Relaxed structures from a DFT study of these cases:
- SiH2I2 adsorbed on bare TiN(100)
- the reaction SiH2I2 → SiH2I* + I* on bare TiN(100)

They can include metastable forms and reference structures, such as a clean host or a free molecule. Learned potentials proposed many of the starting structures, and made any amorphous part.

A slab (H2I2N52SiTi52), relaxed in r2SCAN+rVV10 with the first 52 atoms held:
109
Lattice="10.77 0 0 0 10.77 0 0 0 25" pbc="T T F"
N 0 0 6
Ti 2.071 0.414 6
N 4.142 0.828 6
Ti 6.214 1.243 6
N 8.285 1.657 6
Ti 10.356 2.071 6
N 1.657 2.485 6
Ti 3.728 2.9 6
N 5.799 3.314 6
Ti 7.87 3.728 6
N 9.942 4.142 6
Ti 1.243 4.557 6
N 3.314 4.971 6
Ti 5.385 5.385 6
N 7.456 5.799 6
Ti 9.527 6.214 6
N 0.828 6.628 6
Ti 2.9 7.042 6
N 4.971 7.456 6
Ti 7.042 7.87 6
N 9.113 8.285 6
Ti 0.414 8.699 6
N 2.485 9.113 6
Ti 4.557 9.527 6
N 6.628 9.942 6
Ti 8.699 10.356 6
Ti 0 0 8.112
N 2.071 0.414 8.112
Ti 4.142 0.828 8.112
N 6.214 1.243 8.112
Ti 8.285 1.657 8.112
N 10.356 2.071 8.112
Ti 1.657 2.485 8.112
N 3.728 2.9 8.112
Ti 5.799 3.314 8.112
N 7.87 3.728 8.112
Ti 9.942 4.142 8.112
N 1.243 4.557 8.112
Ti 3.314 4.971 8.112
N 5.385 5.385 8.112
Ti 7.456 5.799 8.112
N 9.527 6.214 8.112
Ti 0.828 6.628 8.112
N 2.9 7.042 8.112
Ti 4.971 7.456 8.112
N 7.042 7.87 8.112
Ti 9.113 8.285 8.112
N 0.414 8.699 8.112
Ti 2.485 9.113 8.112
N 4.557 9.527 8.112
Ti 6.628 9.942 8.112
N 8.699 10.356 8.112
Ti 2.058 0.391 10.235
N 4.139 0.825 10.239
Ti 6.215 1.243 10.216
N 8.284 1.657 10.237
Ti 10.358 2.052 10.228
N 1.658 2.485 10.237
Ti 3.731 2.895 10.215
N 5.799 3.314 10.234
Ti 7.867 3.733 10.215
N 9.941 4.142 10.236
Ti 1.242 4.575 10.228
N 3.315 4.972 10.237
Ti 5.383 5.384 10.216
N 7.459 5.802 10.239
Ti 9.54 6.237 10.234
N 0.826 6.63 10.237
Ti 2.876 7.051 10.238
N 4.97 7.456 10.241
Ti 7.057 7.874 10.234
Ti 4.542 9.524 10.234
N 6.629 9.941 10.241
Ti 8.722 10.347 10.238
N 0.002 10.767 10.238
N 9.116 8.289 10.252
Ti 0.415 8.698 10.303
N 2.483 9.109 10.252
Ti 4.144 0.846 12.235
Ti 8.26 1.663 12.233
Ti 1.674 2.509 12.23
Ti 5.798 3.313 12.23
Ti 9.925 4.118 12.23
Ti 3.339 4.965 12.233
Ti 7.455 5.78 12.235
Ti 4.995 7.443 12.237
Ti 6.603 9.955 12.237
Ti 10.75 0.134 12.29
Ti 0.848 6.493 12.29
Ti 9.01 8.273 12.291
Ti 2.588 9.124 12.291
N 2.079 0.424 12.361
N 6.211 1.249 12.383
N 10.344 2.103 12.365
N 3.737 2.899 12.382
N 7.862 3.728 12.382
N 1.254 4.524 12.365
N 5.388 5.378 12.383
N 9.519 6.203 12.361
N 2.912 7.032 12.363
N 7.03 7.864 12.408
N 0.414 8.699 12.447
N 4.568 9.533 12.407
N 8.687 10.366 12.363
Si 0.415 8.7 14.185
H 9.669 8.4 14.342
H 1.932 8.996 14.342
I 10.734 0.222 15.344
I 0.864 6.406 15.344

A slab (H2I2N52SiTi52), relaxed in r2SCAN+rVV10 with the first 52 atoms held:
109
Lattice="10.77 0 0 0 10.77 0 0 0 25" pbc="T T F"
N 0 0 6
Ti 2.071 0.414 6
N 4.142 0.828 6
Ti 6.214 1.243 6
N 8.285 1.657 6
Ti 10.356 2.071 6
N 1.657 2.485 6
Ti 3.728 2.9 6
N 5.799 3.314 6
Ti 7.87 3.728 6
N 9.942 4.142 6
Ti 1.243 4.557 6
N 3.314 4.971 6
Ti 5.385 5.385 6
N 7.456 5.799 6
Ti 9.527 6.214 6
N 0.828 6.628 6
Ti 2.9 7.042 6
N 4.971 7.456 6
Ti 7.042 7.87 6
N 9.113 8.285 6
Ti 0.414 8.699 6
N 2.485 9.113 6
Ti 4.557 9.527 6
N 6.628 9.942 6
Ti 8.699 10.356 6
Ti 0 0 8.112
N 2.071 0.414 8.112
Ti 4.142 0.828 8.112
N 6.214 1.243 8.112
Ti 8.285 1.657 8.112
N 10.356 2.071 8.112
Ti 1.657 2.485 8.112
N 3.728 2.9 8.112
Ti 5.799 3.314 8.112
N 7.87 3.728 8.112
Ti 9.942 4.142 8.112
N 1.243 4.557 8.112
Ti 3.314 4.971 8.112
N 5.385 5.385 8.112
Ti 7.456 5.799 8.112
N 9.527 6.214 8.112
Ti 0.828 6.628 8.112
N 2.9 7.042 8.112
Ti 4.971 7.456 8.112
N 7.042 7.87 8.112
Ti 9.113 8.285 8.112
N 0.414 8.699 8.112
Ti 2.485 9.113 8.112
N 4.557 9.527 8.112
Ti 6.628 9.942 8.112
N 8.699 10.356 8.112
N 0.002 0.002 10.247
Ti 2.093 0.436 10.233
N 4.143 0.829 10.242
Ti 6.192 1.222 10.232
N 8.284 1.655 10.247
Ti 10.377 2.073 10.23
Ti 3.716 2.877 10.235
N 5.797 3.308 10.249
Ti 7.873 3.721 10.226
N 9.942 4.14 10.244
Ti 1.247 4.54 10.23
N 3.315 4.967 10.246
Ti 5.384 5.383 10.228
N 7.455 5.8 10.243
Ti 9.527 6.213 10.23
N 0.829 6.627 10.242
Ti 2.9 7.044 10.227
N 4.969 7.46 10.248
Ti 7.037 7.887 10.231
N 9.112 8.286 10.244
Ti 0.411 8.706 10.225
N 2.488 9.119 10.248
Ti 4.57 9.551 10.236
Ti 8.678 10.354 10.229
N 1.659 2.485 10.257
N 6.626 9.942 10.257
Ti 0.003 0.006 12.244
Ti 8.283 1.651 12.244
Ti 5.801 3.314 12.243
Ti 9.941 4.139 12.244
Ti 3.312 4.97 12.246
Ti 7.455 5.796 12.238
Ti 0.828 6.631 12.237
Ti 4.971 7.457 12.248
Ti 9.113 8.289 12.244
Ti 2.483 9.112 12.242
N 2.064 0.4 12.339
N 6.222 1.257 12.336
N 3.739 2.915 12.336
N 1.238 4.573 12.349
N 4.546 9.513 12.339
N 8.713 10.357 12.349
Ti 4.142 0.828 12.381
N 10.343 2.069 12.351
Ti 1.653 2.489 12.368
N 7.87 3.727 12.383
N 5.386 5.384 12.385
N 9.527 6.213 12.384
N 2.897 7.042 12.384
N 7.046 7.855 12.351
N 0.414 8.7 12.383
Ti 6.632 9.938 12.368
Si 4.158 0.855 15.041
I 1.739 2.465 15.216
I 6.571 9.992 15.215
H 4.838 1.863 15.906
H 3.51 10.656 15.972

A slab (H2I2N52SiTi52), relaxed in r2SCAN+rVV10 with the first 52 atoms held:
109
Lattice="10.77 0 0 0 10.77 0 0 0 25" pbc="T T F"
N 0 0 6
Ti 2.071 0.414 6
N 4.142 0.828 6
Ti 6.214 1.243 6
N 8.285 1.657 6
Ti 10.356 2.071 6
N 1.657 2.485 6
Ti 3.728 2.9 6
N 5.799 3.314 6
Ti 7.87 3.728 6
N 9.942 4.142 6
Ti 1.243 4.557 6
N 3.314 4.971 6
Ti 5.385 5.385 6
N 7.456 5.799 6
Ti 9.527 6.214 6
N 0.828 6.628 6
Ti 2.9 7.042 6
N 4.971 7.456 6
Ti 7.042 7.87 6
N 9.113 8.285 6
Ti 0.414 8.699 6
N 2.485 9.113 6
Ti 4.557 9.527 6
N 6.628 9.942 6
Ti 8.699 10.356 6
Ti 0 0 8.112
N 2.071 0.414 8.112
Ti 4.142 0.828 8.112
N 6.214 1.243 8.112
Ti 8.285 1.657 8.112
N 10.356 2.071 8.112
Ti 1.657 2.485 8.112
N 3.728 2.9 8.112
Ti 5.799 3.314 8.112
N 7.87 3.728 8.112
Ti 9.942 4.142 8.112
N 1.243 4.557 8.112
Ti 3.314 4.971 8.112
N 5.385 5.385 8.112
Ti 7.456 5.799 8.112
N 9.527 6.214 8.112
Ti 0.828 6.628 8.112
N 2.9 7.042 8.112
Ti 4.971 7.456 8.112
N 7.042 7.87 8.112
Ti 9.113 8.285 8.112
N 0.414 8.699 8.112
Ti 2.485 9.113 8.112
N 4.557 9.527 8.112
Ti 6.628 9.942 8.112
N 8.699 10.356 8.112
N 0 0.004 10.242
Ti 2.069 0.394 10.22
N 4.14 0.827 10.244
Ti 6.213 1.253 10.231
N 8.284 1.66 10.247
Ti 10.35 2.093 10.22
N 1.656 2.482 10.246
Ti 3.727 2.908 10.232
N 5.797 3.311 10.246
Ti 7.873 3.736 10.242
Ti 1.234 4.561 10.221
N 3.308 4.971 10.246
Ti 9.526 6.193 10.228
Ti 2.907 7.048 10.243
Ti 7.037 7.865 10.23
N 9.119 8.285 10.241
Ti 0.437 8.698 10.218
Ti 4.535 9.516 10.225
N 6.627 9.945 10.24
Ti 8.708 10.363 10.22
N 9.941 4.144 10.26
Ti 5.385 5.38 10.257
N 7.455 5.8 10.252
N 0.83 6.628 10.25
N 4.973 7.454 10.251
N 2.486 9.109 10.26
Ti 4.124 0.797 12.247
Ti 1.647 2.478 12.245
Ti 9.113 8.308 12.232
Ti 6.648 9.97 12.234
Ti 0.007 10.766 12.244
N 2.061 0.427 12.329
Ti 8.303 1.668 12.254
N 10.36 2.053 12.329
N 3.713 2.88 12.345
Ti 5.791 3.227 12.294
N 7.86 3.731 12.331
Ti 3.24 4.952 12.289
Ti 7.551 5.818 12.265
Ti 0.811 6.634 12.262
N 2.905 7.036 12.338
Ti 4.968 7.557 12.263
N 0.4 8.699 12.334
N 4.572 9.536 12.347
N 6.217 1.234 12.395
Ti 9.966 4.131 12.425
N 1.249 4.556 12.35
N 5.375 5.368 12.383
N 9.53 6.236 12.354
N 7.048 7.88 12.368
Ti 2.461 9.108 12.428
N 8.706 10.359 12.381
Si 5.302 5.261 14.205
H 5.663 3.717 14.263
H 3.737 5.011 14.262
I 9.936 4.071 15.165
I 2.466 9.152 15.168

A slab (H2I2N52SiTi52), relaxed in r2SCAN+rVV10 with the first 52 atoms held:
109
Lattice="10.77 0 0 0 10.77 0 0 0 25" pbc="T T F"
N 0 0 6
Ti 2.071 0.414 6
N 4.142 0.828 6
Ti 6.214 1.243 6
N 8.285 1.657 6
Ti 10.356 2.071 6
N 1.657 2.485 6
Ti 3.728 2.9 6
N 5.799 3.314 6
Ti 7.87 3.728 6
N 9.942 4.142 6
Ti 1.243 4.557 6
N 3.314 4.971 6
Ti 5.385 5.385 6
N 7.456 5.799 6
Ti 9.527 6.214 6
N 0.828 6.628 6
Ti 2.9 7.042 6
N 4.971 7.456 6
Ti 7.042 7.87 6
N 9.113 8.285 6
Ti 0.414 8.699 6
N 2.485 9.113 6
Ti 4.557 9.527 6
N 6.628 9.942 6
Ti 8.699 10.356 6
Ti 0 0 8.112
N 2.071 0.414 8.112
Ti 4.142 0.828 8.112
N 6.214 1.243 8.112
Ti 8.285 1.657 8.112
N 10.356 2.071 8.112
Ti 1.657 2.485 8.112
N 3.728 2.9 8.112
Ti 5.799 3.314 8.112
N 7.87 3.728 8.112
Ti 9.942 4.142 8.112
N 1.243 4.557 8.112
Ti 3.314 4.971 8.112
N 5.385 5.385 8.112
Ti 7.456 5.799 8.112
N 9.527 6.214 8.112
Ti 0.828 6.628 8.112
N 2.9 7.042 8.112
Ti 4.971 7.456 8.112
N 7.042 7.87 8.112
Ti 9.113 8.285 8.112
N 0.414 8.699 8.112
Ti 2.485 9.113 8.112
N 4.557 9.527 8.112
Ti 6.628 9.942 8.112
N 8.699 10.356 8.112
N 0.001 0.001 10.237
Ti 2.095 0.401 10.235
Ti 6.204 1.22 10.238
N 8.284 1.657 10.237
Ti 10.361 2.075 10.215
N 1.66 2.483 10.239
Ti 3.731 2.885 10.234
N 5.799 3.313 10.241
Ti 7.871 3.725 10.215
N 9.942 4.142 10.234
Ti 1.242 4.56 10.215
N 3.314 4.971 10.241
Ti 5.382 5.4 10.234
N 7.453 5.802 10.239
Ti 9.522 6.21 10.215
N 0.829 6.628 10.237
Ti 2.909 7.064 10.238
Ti 7.018 7.883 10.234
N 9.112 8.283 10.237
Ti 0.433 8.701 10.228
N 2.488 9.115 10.237
N 6.625 9.939 10.237
Ti 8.68 10.353 10.228
N 4.146 0.825 10.252
N 4.967 7.459 10.252
Ti 4.557 9.527 10.303
Ti 10.745 0.017 12.23
Ti 8.29 1.682 12.233
Ti 1.638 2.487 12.235
Ti 5.812 3.339 12.237
Ti 9.942 4.142 12.23
Ti 3.301 4.946 12.237
Ti 7.475 5.798 12.235
Ti 0.823 6.603 12.233
Ti 9.138 8.268 12.23
Ti 4.132 0.932 12.291
Ti 4.981 7.352 12.291
Ti 2.35 9.095 12.29
Ti 6.762 9.96 12.29
N 2.061 0.422 12.36
N 6.223 1.255 12.363
N 10.356 2.079 12.383
N 3.722 2.911 12.408
N 7.877 3.731 12.382
N 1.236 4.554 12.382
N 5.391 5.374 12.408
N 9.527 6.205 12.383
N 2.89 7.03 12.363
N 7.052 7.862 12.36
N 0.382 8.687 12.366
N 4.556 9.527 12.447
N 8.731 10.367 12.366
Si 4.556 9.528 14.185
H 4.26 0.275 14.342
H 4.855 8.011 14.343
I 2.263 9.079 15.345
I 6.848 9.979 15.344

A slab (H2I2N52SiTi52), relaxed in r2SCAN+rVV10 with the first 52 atoms held:
109
Lattice="10.77 0 0 0 10.77 0 0 0 25" pbc="T T F"
N 0 0 6
Ti 2.071 0.414 6
N 4.142 0.828 6
Ti 6.214 1.243 6
N 8.285 1.657 6
Ti 10.356 2.071 6
N 1.657 2.485 6
Ti 3.728 2.9 6
N 5.799 3.314 6
Ti 7.87 3.728 6
N 9.942 4.142 6
Ti 1.243 4.557 6
N 3.314 4.971 6
Ti 5.385 5.385 6
N 7.456 5.799 6
Ti 9.527 6.214 6
N 0.828 6.628 6
Ti 2.9 7.042 6
N 4.971 7.456 6
Ti 7.042 7.87 6
N 9.113 8.285 6
Ti 0.414 8.699 6
N 2.485 9.113 6
Ti 4.557 9.527 6
N 6.628 9.942 6
Ti 8.699 10.356 6
Ti 0 0 8.112
N 2.071 0.414 8.112
Ti 4.142 0.828 8.112
N 6.214 1.243 8.112
Ti 8.285 1.657 8.112
N 10.356 2.071 8.112
Ti 1.657 2.485 8.112
N 3.728 2.9 8.112
Ti 5.799 3.314 8.112
N 7.87 3.728 8.112
Ti 9.942 4.142 8.112
N 1.243 4.557 8.112
Ti 3.314 4.971 8.112
N 5.385 5.385 8.112
Ti 7.456 5.799 8.112
N 9.527 6.214 8.112
Ti 0.828 6.628 8.112
N 2.9 7.042 8.112
Ti 4.971 7.456 8.112
N 7.042 7.87 8.112
Ti 9.113 8.285 8.112
N 0.414 8.699 8.112
Ti 2.485 9.113 8.112
N 4.557 9.527 8.112
Ti 6.628 9.942 8.112
N 8.699 10.356 8.112
N 0.001 0.001 10.238
Ti 2.072 0.395 10.216
N 4.141 0.827 10.242
Ti 6.211 1.259 10.234
N 8.285 1.659 10.239
Ti 10.354 2.07 10.216
N 1.659 2.482 10.238
Ti 3.742 2.908 10.24
N 5.797 3.312 10.227
Ti 7.849 3.74 10.247
N 9.941 4.143 10.241
Ti 1.25 4.563 10.225
N 3.312 4.975 10.239
N 7.453 5.798 10.245
Ti 9.511 6.214 10.235
N 0.826 6.63 10.241
Ti 2.906 7.058 10.225
N 4.971 7.453 10.248
Ti 7.035 7.851 10.23
N 9.115 8.287 10.236
Ti 0.435 8.706 10.215
Ti 4.538 9.517 10.221
N 6.627 9.942 10.239
Ti 8.707 10.355 10.212
Ti 5.388 5.376 10.285
N 2.485 9.113 10.255
Ti 0.007 -0.001 12.239
Ti 4.121 0.794 12.243
Ti 8.312 1.65 12.234
Ti 1.654 2.466 12.23
Ti 9.961 4.129 12.237
Ti 3.186 4.963 12.237
Ti 0.805 6.651 12.242
Ti 4.947 7.573 12.249
Ti 9.116 8.314 12.228
Ti 6.645 9.964 12.228
N 2.062 0.424 12.346
Ti 5.814 3.184 12.259
Ti 7.579 5.835 12.283
N 2.898 7.025 12.334
N 0.399 8.705 12.341
N 4.568 9.538 12.341
N 6.222 1.22 12.393
N 10.359 2.068 12.382
N 3.714 2.896 12.386
N 7.876 3.725 12.382
N 1.23 4.554 12.391
N 9.542 6.227 12.39
N 7.039 7.885 12.364
Ti 2.459 9.112 12.387
N 8.706 10.36 12.38
N 5.372 5.402 12.604
Si 5.392 4.973 14.257
H 5.723 3.495 14.383
H 4.115 5.226 14.976
I 2.573 9.002 15.195
I 7.288 6.043 15.462

A slab (H2I2N52SiTi52), relaxed in r2SCAN+rVV10 with the first 52 atoms held:
109
Lattice="10.77 0 0 0 10.77 0 0 0 25" pbc="T T F"
N 0 0 6
Ti 2.071 0.414 6
N 4.142 0.828 6
Ti 6.214 1.243 6
N 8.285 1.657 6
Ti 10.356 2.071 6
N 1.657 2.485 6
Ti 3.728 2.9 6
N 5.799 3.314 6
Ti 7.87 3.728 6
N 9.942 4.142 6
Ti 1.243 4.557 6
N 3.314 4.971 6
Ti 5.385 5.385 6
N 7.456 5.799 6
Ti 9.527 6.214 6
N 0.828 6.628 6
Ti 2.9 7.042 6
N 4.971 7.456 6
Ti 7.042 7.87 6
N 9.113 8.285 6
Ti 0.414 8.699 6
N 2.485 9.113 6
Ti 4.557 9.527 6
N 6.628 9.942 6
Ti 8.699 10.356 6
Ti 0 0 8.112
N 2.071 0.414 8.112
Ti 4.142 0.828 8.112
N 6.214 1.243 8.112
Ti 8.285 1.657 8.112
N 10.356 2.071 8.112
Ti 1.657 2.485 8.112
N 3.728 2.9 8.112
Ti 5.799 3.314 8.112
N 7.87 3.728 8.112
Ti 9.942 4.142 8.112
N 1.243 4.557 8.112
Ti 3.314 4.971 8.112
N 5.385 5.385 8.112
Ti 7.456 5.799 8.112
N 9.527 6.214 8.112
Ti 0.828 6.628 8.112
N 2.9 7.042 8.112
Ti 4.971 7.456 8.112
N 7.042 7.87 8.112
Ti 9.113 8.285 8.112
N 0.414 8.699 8.112
Ti 2.485 9.113 8.112
N 4.557 9.527 8.112
Ti 6.628 9.942 8.112
N 8.699 10.356 8.112
N 10.766 0 10.246
Ti 2.068 0.414 10.23
N 4.143 0.831 10.245
Ti 6.213 1.269 10.224
Ti 10.345 2.082 10.235
N 1.657 2.485 10.243
Ti 3.745 2.902 10.223
Ti 7.859 3.743 10.242
Ti 1.233 4.553 10.228
N 3.316 4.971 10.244
Ti 5.405 5.366 10.225
N 7.457 5.8 10.24
Ti 9.511 6.203 10.233
N 0.828 6.625 10.245
Ti 2.905 7.042 10.224
N 4.974 7.454 10.245
Ti 7.053 7.852 10.231
Ti 0.403 8.692 10.241
N 2.483 9.113 10.242
Ti 4.557 9.535 10.226
N 6.629 9.943 10.244
Ti 8.7 10.347 10.236
N 8.283 1.66 10.252
N 5.801 3.316 10.267
N 9.937 4.141 10.255
N 9.112 8.28 10.253
Ti 10.762 0 12.245
Ti 1.654 2.483 12.237
Ti 3.325 4.964 12.244
Ti 0.845 6.622 12.245
Ti 4.959 7.462 12.237
Ti 2.482 9.115 12.24
Ti 6.631 9.942 12.235
Ti 4.148 0.838 12.251
N 6.216 1.227 12.332
Ti 8.278 1.664 12.256
N 3.71 2.895 12.324
Ti 9.955 4.141 12.32
N 1.259 4.553 12.349
N 5.376 5.397 12.349
Ti 7.426 5.796 12.345
N 9.549 6.214 12.278
N 7.022 7.893 12.341
Ti 9.118 8.273 12.302
N 2.07 0.414 12.385
N 10.359 2.065 12.386
Ti 5.798 3.31 12.423
N 7.873 3.726 12.351
N 2.902 7.042 12.384
N 0.42 8.696 12.391
N 4.555 9.529 12.384
N 8.695 10.356 12.389
H 9.055 7.742 14.496
Si 8.201 6.459 14.741
I 5.652 3.181 15.192
I 10.069 4.777 15.313
H 7.685 6.789 16.109
